Relaxed crystal structures

AgMg2GaS4 (I-42m), relaxed in r2SCANh:
{"group": "I-42m", "cell": {"a": 5.734, "c": 10.74}, "sites": [["Ag", "2a", 0, 0, 0], ["Mg", "4d", 0, 0.5, 0.25], ["Ga", "2b", 0, 0, 0.5], ["S", "8i", 0.2278, 0.2278, 0.3761]]}

Ag8CuMg15Ga7SnS32 (P1), relaxed in r2SCANh:
{"group": "P1", "cell": {"a": 11.459, "b": 11.465, "c": 10.758, "alpha": 90, "beta": 90.01, "gamma": 89.99}, "sites": [["Sn", "1a", 0.0002, 0.0009, 0.4988], ["Cu", "1a", 0.5011, 0.2508, 0.2501], ["Ga", "1a", 0.5018, 0.004, 0.4964], ["Ga", "1a", 0, 0.4997, 0.4991], ["Ga", "1a", 0.4983, 0.4963, 0.4961], ["Ga", "1a", 0.2552, 0.2492, 0.0031], ["Ga", "1a", 0.7453, 0.253, 0.0042], ["Ga", "1a", 0.2516, 0.749, 0.0015], ["Ga", "1a", 0.7488, 0.7496, 0.0001], ["Ag", "1a", 0.0008, 0.0007, 0.0006], ["Ag", "1a", 0.4966, 0.0042, 0.0026], ["Ag", "1a", -0.0006, 0.4996, 0.0003], ["Ag", "1a", 0.5033, 0.4962, 0.0026], ["Ag", "1a", 0.2596, 0.2594, 0.504], ["Ag", "1a", 0.7406, 0.2538, 0.4904], ["Ag", "1a", 0.256, 0.7442, 0.4932], ["Ag", "1a", 0.7442, 0.7457, 0.5056], ["Mg", "1a", -0.0019, 0.255, 0.244], ["Mg", "1a", 0.0023, 0.7453, 0.2445], ["Mg", "1a", 0.5, 0.7495, 0.2502], ["Mg", "1a", 0.2591, 0.0021, 0.2425], ["Mg", "1a", 0.7409, 0.0065, 0.2457], ["Mg", "1a", 0.2553, 0.496, 0.2516], ["Mg", "1a", 0.7452, 0.496, 0.248], ["Mg", "1a", 0.0022, 0.2547, 0.7573], ["Mg", "1a", -0.0018, 0.7456, 0.7553], ["Mg", "1a", 0.5, 0.2509, 0.7499], ["Mg", "1a", 0.5003, 0.7493, 0.7483], ["Mg", "1a", 0.2553, 0.0024, 0.7558], ["Mg", "1a", 0.7453, -0.0015, 0.7553], ["Mg", "1a", 0.2511, 0.4996, 0.7499], ["Mg", "1a", 0.7492, 0.5003, 0.7502], ["S", "1a", 0.1216, 0.1215, 0.371], ["S", "1a", 0.879, 0.8811, 0.3693], ["S", "1a", 0.1205, 0.8798, 0.6287], ["S", "1a", 0.88, 0.121, 0.6289], ["S", "1a", 0.6083, 0.119, 0.3711], ["S", "1a", 0.3862, 0.8866, 0.3759], ["S", "1a", 0.6135, 0.8877, 0.6234], ["S", "1a", 0.386, 0.1137, 0.6242], ["S", "1a", 0.1147, 0.6125, 0.3747], ["S", "1a", 0.8856, 0.386, 0.376], ["S", "1a", 0.1133, 0.386, 0.6241], ["S", "1a", 0.8865, 0.6143, 0.6236], ["S", "1a", 0.6138, 0.6136, 0.3757], ["S", "1a", 0.3925, 0.381, 0.3704], ["S", "1a", 0.6138, 0.3871, 0.6246], ["S", "1a", 0.3869, 0.6124, 0.6234], ["S", "1a", 0.3643, 0.3646, 0.8756], ["S", "1a", 0.1374, 0.1363, 0.8778], ["S", "1a", 0.3708, 0.1431, 0.1281], ["S", "1a", 0.1375, 0.3655, 0.1224], ["S", "1a", 0.8618, 0.365, 0.878], ["S", "1a", 0.6352, 0.1371, 0.8771], ["S", "1a", 0.864, 0.136, 0.1231], ["S", "1a", 0.6304, 0.359, 0.1292], ["S", "1a", 0.3656, 0.8624, 0.8773], ["S", "1a", 0.1371, 0.6351, 0.8776], ["S", "1a", 0.3651, 0.6349, 0.1239], ["S", "1a", 0.1374, 0.8648, 0.1245], ["S", "1a", 0.8645, 0.8643, 0.8771], ["S", "1a", 0.6356, 0.6363, 0.8758], ["S", "1a", 0.8618, 0.6344, 0.1238], ["S", "1a", 0.6343, 0.864, 0.1222]]}

Ag8CuMg15Ga7SnS32 (P1), relaxed in HSEsol:
{"group": "P1", "cell": {"a": 11.357, "b": 11.362, "c": 10.742, "alpha": 90, "beta": 90.01, "gamma": 89.99}, "sites": [["Sn", "1a", 0.0006, 0.001, 0.4988], ["Cu", "1a", 0.5009, 0.2507, 0.2501], ["Ga", "1a", 0.5018, 0.0043, 0.4963], ["Ga", "1a", -0.0002, 0.4996, 0.4991], ["Ga", "1a", 0.4983, 0.496, 0.4961], ["Ga", "1a", 0.2554, 0.2493, 0.0034], ["Ga", "1a", 0.745, 0.253, 0.0043], ["Ga", "1a", 0.2516, 0.7489, 0.0016], ["Ga", "1a", 0.7487, 0.7497, 0.0004], ["Ag", "1a", 0.001, 0.0007, 0.0007], ["Ag", "1a", 0.4969, 0.0037, 0.0021], ["Ag", "1a", -0.0006, 0.4997, 0.0005], ["Ag", "1a", 0.5033, 0.4968, 0.0022], ["Ag", "1a", 0.2586, 0.2588, 0.5037], ["Ag", "1a", 0.7418, 0.2528, 0.4924], ["Ag", "1a", 0.2555, 0.7446, 0.4941], ["Ag", "1a", 0.7448, 0.7463, 0.5047], ["Mg", "1a", -0.0021, 0.2551, 0.2438], ["Mg", "1a", 0.0024, 0.7453, 0.2445], ["Mg", "1a", 0.4999, 0.7495, 0.2504], ["Mg", "1a", 0.2595, 0.0023, 0.2421], ["Mg", "1a", 0.7406, 0.0071, 0.2463], ["Mg", "1a", 0.2555, 0.4958, 0.2522], ["Mg", "1a", 0.7448, 0.4956, 0.2478], ["Mg", "1a", 0.0023, 0.2548, 0.7576], ["Mg", "1a", -0.002, 0.7456, 0.7554], ["Mg", "1a", 0.4999, 0.2509, 0.7498], ["Mg", "1a", 0.5004, 0.7493, 0.748], ["Mg", "1a", 0.2554, 0.0025, 0.756], ["Mg", "1a", 0.7453, -0.0016, 0.7552], ["Mg", "1a", 0.2511, 0.4994, 0.7497], ["Mg", "1a", 0.7491, 0.5004, 0.7503], ["S", "1a", 0.1224, 0.1223, 0.3716], ["S", "1a", 0.8784, 0.8806, 0.3702], ["S", "1a", 0.1213, 0.8791, 0.6279], ["S", "1a", 0.8797, 0.1216, 0.6284], ["S", "1a", 0.6088, 0.1207, 0.3721], ["S", "1a", 0.3852, 0.886, 0.3771], ["S", "1a", 0.6143, 0.8871, 0.6222], ["S", "1a", 0.385, 0.1145, 0.6233], ["S", "1a", 0.1155, 0.6133, 0.3757], ["S", "1a", 0.8847, 0.385, 0.3769], ["S", "1a", 0.1139, 0.3851, 0.6233], ["S", "1a", 0.8856, 0.6152, 0.6226], ["S", "1a", 0.6146, 0.6143, 0.3768], ["S", "1a", 0.392, 0.3796, 0.3713], ["S", "1a", 0.6147, 0.3862, 0.6238], ["S", "1a", 0.3862, 0.613, 0.6224], ["S", "1a", 0.3652, 0.3656, 0.8765], ["S", "1a", 0.1367, 0.1356, 0.879], ["S", "1a", 0.3723, 0.1425, 0.1273], ["S", "1a", 0.1369, 0.3664, 0.1217], ["S", "1a", 0.8623, 0.3657, 0.879], ["S", "1a", 0.6343, 0.1363, 0.8777], ["S", "1a", 0.8647, 0.1351, 0.1221], ["S", "1a", 0.6289, 0.3596, 0.1284], ["S", "1a", 0.3665, 0.8629, 0.8781], ["S", "1a", 0.1363, 0.6342, 0.8784], ["S", "1a", 0.366, 0.634, 0.1232], ["S", "1a", 0.1366, 0.8657, 0.1237], ["S", "1a", 0.8653, 0.8652, 0.8782], ["S", "1a", 0.6347, 0.6357, 0.8768], ["S", "1a", 0.8624, 0.6335, 0.1232], ["S", "1a", 0.6335, 0.8649, 0.1218]]}

Ag8Mg16Ga7SnPS31 (Cm), relaxed in r2SCANh:
{"group": "Cm", "cell": {"a": 16.274, "b": 16.283, "c": 10.774, "beta": 90.03}, "sites": [["Sn", "2a", 0.0005, 0, 0.5006], ["P", "2a", 0.3671, 0, 0.8698], ["Ga", "2a", 0.5008, 0, 0.499], ["Ga", "4b", 0.2491, 0.2507, 0.4989], ["Ga", "2a", 0.2569, 0, -0.0066], ["Ga", "2a", 0.7494, 0, -0.0014], ["Ga", "4b", 0.5002, 0.2493, 0.0008], ["Ag", "2a", -0.0002, 0, -0.0002], ["Ag", "2a", 0.4933, 0, 0.99], ["Ag", "4b", 0.2513, 0.2469, 0.0016], ["Ag", "2a", 0.2586, 0, 0.5105], ["Ag", "2a", 0.744, 0, 0.5061], ["Ag", "4b", 0.4995, 0.2457, 0.4912], ["Mg", "4b", 0.1261, 0.1281, 0.2453], ["Mg", "4b", 0.3748, 0.1245, 0.2471], ["Mg", "4b", 0.6249, 0.1247, 0.248], ["Mg", "4b", 0.8737, 0.1284, 0.2441], ["Mg", "4b", 0.1299, 0.125, 0.7573], ["Mg", "4b", 0.3763, 0.1251, 0.7489], ["Mg", "4b", 0.624, 0.1242, 0.7511], ["Mg", "4b", 0.8719, 0.1258, 0.7548], ["S", "2a", 0.1209, 0, 0.3729], ["S", "2a", 0.88, 0, 0.3713], ["S", "4b", 0.0005, 0.1204, 0.6291], ["S", "2a", 0.6142, 0, 0.3734], ["S", "2a", 0.3874, 0, 0.3745], ["S", "4b", 0.5019, 0.1147, 0.62], ["S", "4b", 0.3629, 0.2503, 0.3748], ["S", "4b", 0.136, 0.2508, 0.3744], ["S", "4b", 0.2496, 0.1381, 0.6223], ["S", "4b", 0.2498, 0.3642, 0.6241], ["S", "2a", 0.1341, 0, 0.8789], ["S", "4b", 0.2493, 0.1131, 0.1255], ["S", "2a", 0.8642, 0, 0.8762], ["S", "2a", 0.6356, 0, 0.8776], ["S", "4b", 0.7495, 0.1141, 0.1214], ["S", "4b", 0.6143, 0.2491, 0.8776], ["S", "4b", 0.3867, 0.251, 0.8769], ["S", "4b", 0.5008, 0.1368, 0.125], ["S", "4b", 0.4998, 0.3643, 0.1239]]}

Ag8PbMg16ZnGa6S32 (P-42m), relaxed in r2SCANh:
{"group": "P-42m", "cell": {"a": 11.503, "c": 10.807}, "sites": [["Pb", "1c", 0, 0, 0.5], ["Zn", "1b", 0.5, 0.5, 0.5], ["Ga", "2f", 0.5, 0, 0.5], ["Ga", "4n", 0.2511, 0.2511, -0.0015], ["Ag", "1a", 0, 0, 0], ["Ag", "1d", 0.5, 0.5, 0], ["Ag", "2e", 0.5, 0, 0], ["Ag", "4n", 0.2578, 0.2578, 0.5023], ["Mg", "8o", 0.9981, 0.2564, 0.2434], ["Mg", "8o", 0.4981, 0.252, 0.251], ["S", "4n", 0.1254, 0.1254, 0.3659], ["S", "4n", 0.3852, 0.3852, 0.3718], ["S", "8o", 0.6135, 0.1138, 0.3756], ["S", "4n", 0.364, 0.364, 0.8754], ["S", "4n", 0.1359, 0.1359, 0.8763], ["S", "8o", 0.3655, 0.1369, 0.1205]]}

Ag8PbMg16CdGa6S32 (P-42m), relaxed in r2SCANh:
{"group": "P-42m", "cell": {"a": 11.513, "c": 10.873}, "sites": [["Pb", "1c", 0, 0, 0.5], ["Cd", "1b", 0.5, 0.5, 0.5], ["Ga", "2f", 0.5, 0, 0.5], ["Ga", "4n", 0.25, 0.25, -0.0023], ["Ag", "1a", 0, 0, 0], ["Ag", "1d", 0.5, 0.5, 0], ["Ag", "2e", 0.5, 0, 0], ["Ag", "4n", 0.2565, 0.2565, 0.5062], ["Mg", "8o", 0.9983, 0.2559, 0.244], ["Mg", "8o", 0.4977, 0.2491, 0.2465], ["S", "4n", 0.1251, 0.1251, 0.3667], ["S", "4n", 0.3769, 0.3769, 0.3624], ["S", "8o", 0.6129, 0.1135, 0.3749], ["S", "4n", 0.3634, 0.3634, 0.8762], ["S", "4n", 0.1353, 0.1353, 0.8752], ["S", "8o", 0.3639, 0.1349, 0.1183]]}

TlAg7CuMg16Ga7S32 (P-42m), relaxed in r2SCANh:
{"group": "P-42m", "cell": {"a": 11.424, "c": 10.837}, "sites": [["Tl", "1c", 0, 0, 0.5], ["Ga", "1b", 0.5, 0.5, 0.5], ["Ga", "2f", 0.5, 0, 0.5], ["Ga", "4n", 0.2555, 0.2555, 0], ["Ag", "1a", 0, 0, 0], ["Cu", "1d", 0.5, 0.5, 0], ["Ag", "2e", 0.5, 0, 0], ["Ag", "4n", 0.2521, 0.2521, 0.503], ["Mg", "8o", 0.9999, 0.2544, 0.2434], ["Mg", "8o", 0.5011, 0.2531, 0.2494], ["S", "4n", 0.1248, 0.1248, 0.3622], ["S", "4n", 0.3863, 0.3863, 0.377], ["S", "8o", 0.6138, 0.1142, 0.3749], ["S", "4n", 0.3743, 0.3743, 0.884], ["S", "4n", 0.1398, 0.1398, 0.8785], ["S", "8o", 0.3679, 0.1386, 0.1217]]}

TlAg8Mg16Ga7S32 (P-42m), relaxed in r2SCANh:
{"group": "P-42m", "cell": {"a": 11.492, "c": 10.8}, "sites": [["Tl", "1c", 0, 0, 0.5], ["Ga", "1b", 0.5, 0.5, 0.5], ["Ga", "2f", 0.5, 0, 0.5], ["Ga", "4n", 0.2514, 0.2514, -0.0011], ["Ag", "1a", 0, 0, 0], ["Ag", "1d", 0.5, 0.5, 0], ["Ag", "2e", 0.5, 0, 0], ["Ag", "4n", 0.2529, 0.2529, 0.5032], ["Mg", "8o", 1.0003, 0.2539, 0.2444], ["Mg", "8o", 0.5001, 0.2505, 0.2508], ["S", "4n", 0.1252, 0.1252, 0.3635], ["S", "4n", 0.3866, 0.3866, 0.3763], ["S", "8o", 0.6138, 0.1134, 0.3755], ["S", "4n", 0.3647, 0.3647, 0.8749], ["S", "4n", 0.1367, 0.1367, 0.877], ["S", "8o", 0.3666, 0.1381, 0.1212]]}

Ag8CuMg15Ga7TiS32 (P1), relaxed in r2SCANh:
{"group": "P1", "cell": {"a": 11.46, "b": 11.467, "c": 10.722, "alpha": 90, "beta": 90.01, "gamma": 90}, "sites": [["Ti", "1a", 0.0007, 0.0004, 0.499], ["Cu", "1a", 0.5009, 0.2504, 0.2498], ["Ga", "1a", 0.502, 0.0037, 0.4964], ["Ga", "1a", -0.0001, 0.4999, 0.4988], ["Ga", "1a", 0.4982, 0.4964, 0.4961], ["Ga", "1a", 0.2541, 0.2483, 0.0032], ["Ga", "1a", 0.7464, 0.2522, 0.0037], ["Ga", "1a", 0.2507, 0.7498, 0.0012], ["Ga", "1a", 0.7498, 0.7506, 0.0002], ["Ag", "1a", 0.001, 0.0008, 0.0005], ["Ag", "1a", 0.4973, 0.0044, 0.0022], ["Ag", "1a", -0.0006, 0.4995, 0.0005], ["Ag", "1a", 0.5031, 0.496, 0.0022], ["Ag", "1a", 0.2577, 0.2569, 0.5012], ["Ag", "1a", 0.7425, 0.2515, 0.4935], ["Ag", "1a", 0.2542, 0.746, 0.4957], ["Ag", "1a", 0.7463, 0.7478, 0.502], ["Mg", "1a", -0.0013, 0.2531, 0.2469], ["Mg", "1a", 0.0017, 0.7473, 0.247], ["Mg", "1a", 0.5001, 0.7498, 0.2495], ["Mg", "1a", 0.2576, 0.0028, 0.2449], ["Mg", "1a", 0.7427, 0.006, 0.2481], ["Mg", "1a", 0.2548, 0.4961, 0.251], ["Mg", "1a", 0.7456, 0.496, 0.2472], ["Mg", "1a", 0.0016, 0.2532, 0.7541], ["Mg", "1a", -0.001, 0.7473, 0.7526], ["Mg", "1a", 0.5, 0.2505, 0.7503], ["Mg", "1a", 0.5004, 0.7497, 0.7489], ["Mg", "1a", 0.2536, 0.0017, 0.7531], ["Mg", "1a", 0.7472, -0.0009, 0.7522], ["Mg", "1a", 0.2506, 0.4996, 0.7502], ["Mg", "1a", 0.7496, 0.5004, 0.7504], ["S", "1a", 0.1155, 0.115, 0.3783], ["S", "1a", 0.8853, 0.8874, 0.3763], ["S", "1a", 0.1148, 0.8854, 0.6218], ["S", "1a", 0.8865, 0.1147, 0.6212], ["S", "1a", 0.6086, 0.1189, 0.3716], ["S", "1a", 0.3862, 0.8865, 0.3762], ["S", "1a", 0.6139, 0.8873, 0.6228], ["S", "1a", 0.3861, 0.1135, 0.6238], ["S", "1a", 0.1147, 0.6127, 0.3749], ["S", "1a", 0.8854, 0.3859, 0.3763], ["S", "1a", 0.1134, 0.3861, 0.6232], ["S", "1a", 0.8864, 0.6146, 0.6229], ["S", "1a", 0.6138, 0.6136, 0.3753], ["S", "1a", 0.3922, 0.3813, 0.3702], ["S", "1a", 0.6138, 0.3871, 0.6247], ["S", "1a", 0.3868, 0.6126, 0.6237], ["S", "1a", 0.3634, 0.3638, 0.8756], ["S", "1a", 0.1369, 0.1361, 0.8762], ["S", "1a", 0.3697, 0.1422, 0.1284], ["S", "1a", 0.1367, 0.3642, 0.1233], ["S", "1a", 0.8627, 0.3639, 0.8769], ["S", "1a", 0.6367, 0.1365, 0.8758], ["S", "1a", 0.8645, 0.1358, 0.124], ["S", "1a", 0.6313, 0.3584, 0.1285], ["S", "1a", 0.3645, 0.8632, 0.8766], ["S", "1a", 0.1362, 0.6361, 0.8769], ["S", "1a", 0.3645, 0.6355, 0.1234], ["S", "1a", 0.1372, 0.8652, 0.1254], ["S", "1a", 0.865, 0.8647, 0.8758], ["S", "1a", 0.6364, 0.637, 0.8762], ["S", "1a", 0.8626, 0.6357, 0.1245], ["S", "1a", 0.6355, 0.8648, 0.1229]]}

Ag8Mg15AuGa7TiS32 (P1), relaxed in r2SCANh:
{"group": "P1", "cell": {"a": 11.488, "b": 11.462, "c": 10.772, "alpha": 90.15, "beta": 90.2, "gamma": 89.89}, "sites": [["Ti", "1a", 0.0008, -0.0014, 0.4988], ["Au", "1a", 0.5857, 0.2399, 0.2605], ["Ga", "1a", 0.4939, -0.0071, 0.5065], ["Ga", "1a", 0.0011, 0.5, 0.4983], ["Ga", "1a", 0.4946, 0.4984, 0.4971], ["Ga", "1a", 0.2518, 0.2448, 0.0042], ["Ga", "1a", 0.7525, 0.2522, -0.0049], ["Ga", "1a", 0.2491, 0.7499, 0.0018], ["Ga", "1a", 0.7494, 0.7499, 0.0006], ["Ag", "1a", 0.0005, -0.0009, -0.0019], ["Ag", "1a", 0.4961, 0.0088, 0.0058], ["Ag", "1a", -0.0011, 0.4996, 0.0006], ["Ag", "1a", 0.4884, 0.5016, -0.007], ["Ag", "1a", 0.261, 0.2572, 0.4955], ["Ag", "1a", 0.7449, 0.2637, 0.4992], ["Ag", "1a", 0.2522, 0.7447, 0.4965], ["Ag", "1a", 0.7466, 0.7495, 0.5018], ["Mg", "1a", 0.0004, 0.2531, 0.2459], ["Mg", "1a", 0.0028, 0.7461, 0.247], ["Mg", "1a", 0.5007, 0.7499, 0.2497], ["Mg", "1a", 0.2553, 0.0029, 0.2433], ["Mg", "1a", 0.7463, 0.0048, 0.2432], ["Mg", "1a", 0.2557, 0.4938, 0.2523], ["Mg", "1a", 0.7471, 0.4989, 0.2491], ["Mg", "1a", 0.004, 0.2512, 0.7488], ["Mg", "1a", -0.0013, 0.7466, 0.7529], ["Mg", "1a", 0.4991, 0.2491, 0.7504], ["Mg", "1a", 0.4976, 0.7453, 0.7562], ["Mg", "1a", 0.2516, -0.0004, 0.7559], ["Mg", "1a", 0.7461, -0.0032, 0.7503], ["Mg", "1a", 0.2488, 0.4983, 0.7496], ["Mg", "1a", 0.7506, 0.501, 0.7486], ["S", "1a", 0.1143, 0.114, 0.3788], ["S", "1a", 0.8866, 0.8853, 0.3751], ["S", "1a", 0.1142, 0.884, 0.6227], ["S", "1a", 0.8867, 0.1118, 0.6213], ["S", "1a", 0.629, 0.0952, 0.4019], ["S", "1a", 0.3828, 0.8841, 0.3759], ["S", "1a", 0.6102, 0.8792, 0.6295], ["S", "1a", 0.3824, 0.1118, 0.6257], ["S", "1a", 0.1152, 0.6118, 0.3744], ["S", "1a", 0.8866, 0.3861, 0.375], ["S", "1a", 0.1148, 0.3843, 0.6198], ["S", "1a", 0.8868, 0.6147, 0.6214], ["S", "1a", 0.6133, 0.6141, 0.3769], ["S", "1a", 0.3944, 0.3823, 0.3703], ["S", "1a", 0.6103, 0.3894, 0.6279], ["S", "1a", 0.3842, 0.6135, 0.6262], ["S", "1a", 0.3594, 0.3599, 0.8737], ["S", "1a", 0.1341, 0.1346, 0.8753], ["S", "1a", 0.3659, 0.1412, 0.1294], ["S", "1a", 0.1359, 0.3646, 0.1223], ["S", "1a", 0.8672, 0.3642, 0.8705], ["S", "1a", 0.6373, 0.1354, 0.8745], ["S", "1a", 0.8664, 0.1369, 0.1206], ["S", "1a", 0.638, 0.3734, 0.108], ["S", "1a", 0.364, 0.8631, 0.88], ["S", "1a", 0.1357, 0.6351, 0.8771], ["S", "1a", 0.3623, 0.6364, 0.1256], ["S", "1a", 0.1348, 0.8648, 0.1249], ["S", "1a", 0.8635, 0.8632, 0.8755], ["S", "1a", 0.637, 0.6336, 0.8785], ["S", "1a", 0.8633, 0.6359, 0.1245], ["S", "1a", 0.6345, 0.865, 0.1218]]}

Ag8PbMg16HgGa6S32 (P-42m), relaxed in r2SCANh:
{"group": "P-42m", "cell": {"a": 11.513, "c": 10.876}, "sites": [["Pb", "1c", 0, 0, 0.5], ["Hg", "1b", 0.5, 0.5, 0.5], ["Ga", "2f", 0.5, 0, 0.5], ["Ga", "4n", 0.2503, 0.2503, -0.0021], ["Ag", "1a", 0, 0, 0], ["Ag", "1d", 0.5, 0.5, 0], ["Ag", "2e", 0.5, 0, 0], ["Ag", "4n", 0.2556, 0.2556, 0.5065], ["Mg", "8o", 0.9984, 0.2559, 0.2435], ["Mg", "8o", 0.4981, 0.249, 0.2467], ["S", "4n", 0.1248, 0.1248, 0.366], ["S", "4n", 0.3755, 0.3755, 0.3619], ["S", "8o", 0.6132, 0.1133, 0.375], ["S", "4n", 0.3636, 0.3636, 0.876], ["S", "4n", 0.1355, 0.1355, 0.8756], ["S", "8o", 0.3642, 0.135, 0.1184]]}

Ag8PbMg16CdGa6S32 (P-42m), relaxed in HSE06:
{"group": "P-42m", "cell": {"a": 11.532, "c": 10.925}, "sites": [["Pb", "1c", 0, 0, 0.5], ["Cd", "1b", 0.5, 0.5, 0.5], ["Ga", "2f", 0.5, 0, 0.5], ["Ga", "4n", 0.25, 0.25, -0.0021], ["Ag", "1a", 0, 0, 0], ["Ag", "1d", 0.5, 0.5, 0], ["Ag", "2e", 0.5, 0, 0], ["Ag", "4n", 0.2564, 0.2564, 0.5055], ["Mg", "8o", 0.9981, 0.2558, 0.244], ["Mg", "8o", 0.4976, 0.2492, 0.2466], ["S", "4n", 0.1241, 0.1241, 0.3664], ["S", "4n", 0.377, 0.377, 0.3623], ["S", "8o", 0.6131, 0.1136, 0.3748], ["S", "4n", 0.3634, 0.3634, 0.876], ["S", "4n", 0.1353, 0.1353, 0.8752], ["S", "8o", 0.3639, 0.1348, 0.1189]]}

Ag8PbMg16CdGa6S32 (P222), relaxed in r2SCANh:
{"group": "P222", "cell": {"a": 11.508, "b": 11.514, "c": 10.877}, "sites": [["Pb", "1d", 0, 0, 0.5], ["Cd", "1f", 0.5, 0, 0.5], ["Ga", "1g", 0, 0.5, 0.5], ["Ga", "1h", 0.5, 0.5, 0.5], ["Ga", "4u", 0.2503, 0.253, -0.0001], ["Ag", "1a", 0, 0, 0], ["Ag", "1b", 0.5, 0, 0], ["Ag", "1c", 0, 0.5, 0], ["Ag", "1e", 0.5, 0.5, 0], ["Ag", "4u", 0.2557, 0.2558, 0.5048], ["Mg", "4u", 0.9979, 0.2564, 0.2438], ["Mg", "4u", 0.5032, 0.2523, 0.247], ["Mg", "4u", 0.2542, 0.9955, 0.2383], ["Mg", "4u", 0.2509, 0.5004, 0.2518], ["S", "4u", 0.1251, 0.1246, 0.3644], ["S", "4u", 0.624, 0.1232, 0.3627], ["S", "4u", 0.1131, 0.6132, 0.3766], ["S", "4u", 0.6124, 0.6132, 0.3751], ["S", "4u", 0.3626, 0.3678, 0.8784], ["S", "4u", 0.1332, 0.1386, 0.8807], ["S", "4u", 0.365, 0.1391, 0.1208], ["S", "4u", 0.1371, 0.3672, 0.1234]]}

Ag8PbMg16CdGa6S32 (P1), relaxed in r2SCANh:
{"group": "P1", "cell": {"a": 11.492, "b": 11.459, "c": 11.05, "alpha": 89.54, "beta": 89.52, "gamma": 90.68}, "sites": [["Pb", "1a", 0.0936, 0.0898, 0.5576], ["Cd", "1a", 0.5003, -0.0005, 0.4942], ["Ga", "1a", 0.0005, 0.5009, 0.4961], ["Ga", "1a", 0.5018, 0.5012, 0.5003], ["Ga", "1a", 0.2489, 0.2517, 0.0012], ["Ga", "1a", 0.7501, 0.7468, 0.0015], ["Ga", "1a", 0.7405, 0.2583, -0.0055], ["Ga", "1a", 0.2552, 0.7364, -0.0057], ["Ag", "1a", -0.0008, -0.0005, -0.0135], ["Ag", "1a", 0.5027, 0.003, 0.0115], ["Ag", "1a", 0.0032, 0.5009, 0.0138], ["Ag", "1a", 0.4999, 0.4998, -0.0008], ["Ag", "1a", 0.2815, 0.2822, 0.5424], ["Ag", "1a", 0.7297, 0.7275, 0.5276], ["Ag", "1a", 0.7494, 0.2465, 0.5047], ["Ag", "1a", 0.2507, 0.7503, 0.5041], ["Mg", "1a", 0.9812, 0.2496, 0.2346], ["Mg", "1a", 0.007, 0.7469, 0.2382], ["Mg", "1a", -0.0114, 0.2635, 0.77], ["Mg", "1a", 0.0033, 0.748, 0.7546], ["Mg", "1a", 0.5013, 0.2487, 0.249], ["Mg", "1a", 0.4939, 0.7474, 0.2468], ["Mg", "1a", 0.4984, 0.2537, 0.7544], ["Mg", "1a", 0.5075, 0.7473, 0.7509], ["Mg", "1a", 0.248, 0.9792, 0.2252], ["Mg", "1a", 0.7489, 0.0092, 0.2318], ["Mg", "1a", 0.7514, 1.0003, 0.758], ["Mg", "1a", 0.2626, -0.0083, 0.7763], ["Mg", "1a", 0.2479, 0.4975, 0.2544], ["Mg", "1a", 0.7489, 0.4965, 0.2526], ["Mg", "1a", 0.7485, 0.5045, 0.7459], ["Mg", "1a", 0.2523, 0.5002, 0.7484], ["S", "1a", 0.0522, 0.0511, 0.3168], ["S", "1a", 0.9218, 0.9225, 0.336], ["S", "1a", 0.881, 0.1293, 0.6439], ["S", "1a", 0.1328, 0.8792, 0.646], ["S", "1a", 0.6279, 0.1245, 0.3607], ["S", "1a", 0.3722, 0.8775, 0.3601], ["S", "1a", 0.3813, 0.1167, 0.6431], ["S", "1a", 0.6255, 0.8819, 0.6339], ["S", "1a", 0.1149, 0.6163, 0.3753], ["S", "1a", 0.8876, 0.384, 0.3762], ["S", "1a", 0.8911, 0.6156, 0.6203], ["S", "1a", 0.1081, 0.3902, 0.6277], ["S", "1a", 0.6135, 0.6145, 0.3727], ["S", "1a", 0.3885, 0.387, 0.3762], ["S", "1a", 0.3896, 0.6141, 0.6229], ["S", "1a", 0.6139, 0.3879, 0.6227], ["S", "1a", 0.3625, 0.3676, 0.879], ["S", "1a", 0.638, 0.633, 0.8788], ["S", "1a", 0.6327, 0.3682, 0.1231], ["S", "1a", 0.3627, 0.6268, 0.1234], ["S", "1a", 0.1362, 0.1417, 0.8758], ["S", "1a", 0.8645, 0.8588, 0.8771], ["S", "1a", 0.8599, 0.1405, 0.0997], ["S", "1a", 0.1341, 0.8532, 0.099], ["S", "1a", 0.3585, 0.1373, 0.1261], ["S", "1a", 0.6376, 0.8595, 0.1249], ["S", "1a", 0.6307, 0.139, 0.8776], ["S", "1a", 0.3792, 0.8548, 0.8876], ["S", "1a", 0.1355, 0.3592, 0.1305], ["S", "1a", 0.8618, 0.6351, 0.128], ["S", "1a", 0.8576, 0.3818, 0.8844], ["S", "1a", 0.1368, 0.6264, 0.8755]]}
